Relaxed structures from a DFT study of gaseous Co(EtCp); name: (ethylcyclopentadienyl)cobalt

They can include metastable forms and fragments. An ion may have rearranged or come apart. Learned potentials proposed many of the starting structures.

The neutral form of Co(EtCp) (7 C, 1 Co and 9 H atoms, triplet), relaxed in ωB97X-D3(BJ):
17
pbc="F F F"
Co -1.535 0.66 0.847
C -0.725 0.231 -1.06
C 0.317 0.196 -0.075
C 1.217 -0.973 0.235
C 0.465 -2.28 0.491
C 0.385 1.492 0.529
C -0.609 2.328 -0.08
C -1.292 1.548 -1.061
H -1.001 -0.584 -1.731
H 1.833 -0.722 1.114
H 1.924 -1.119 -0.601
H 1.157 -3.111 0.704
H -0.215 -2.175 1.355
H -0.148 -2.568 -0.378
H 1.106 1.796 1.289
H -0.788 3.381 0.14
H -2.09 1.901 -1.716

The cation of Co(EtCp) (7 C, 1 Co and 9 H atoms, charge +1, quartet), relaxed in ωB97X-D3(BJ):
17
pbc="F F F"
Co -1.452 0.208 0.626
C -0.484 0.352 -1.311
C 0.513 0.241 -0.293
C 1.305 -0.999 0.021
C 0.358 -2.019 0.678
C 0.359 1.36 0.588
C -0.732 2.154 0.12
C -1.254 1.526 -1.062
H -0.638 -0.351 -2.132
H 2.132 -0.75 0.702
H 1.747 -1.426 -0.891
H 0.887 -2.881 1.11
H -0.183 -1.558 1.542
H -0.377 -2.412 -0.043
H 0.972 1.564 1.467
H -1.079 3.093 0.555
H -2.074 1.9 -1.677

The anion of Co(EtCp) (7 C, 1 Co and 9 H atoms, charge -1, quartet), relaxed in ωB97X-D3(BJ):
17
pbc="F F F"
Co -1.557 0.755 1.016
C -0.773 0.199 -0.977
C 0.302 0.2 -0.035
C 1.199 -0.961 0.316
C 0.481 -2.31 0.376
C 0.438 1.529 0.466
C -0.556 2.348 -0.157
C -1.304 1.525 -1.044
H -1.124 -0.659 -1.554
H 1.668 -0.755 1.294
H 2.03 -1.025 -0.414
H 1.171 -3.122 0.665
H -0.347 -2.27 1.102
H 0.046 -2.573 -0.603
H 1.184 1.858 1.193
H -0.717 3.412 0.022
H -2.14 1.849 -1.666
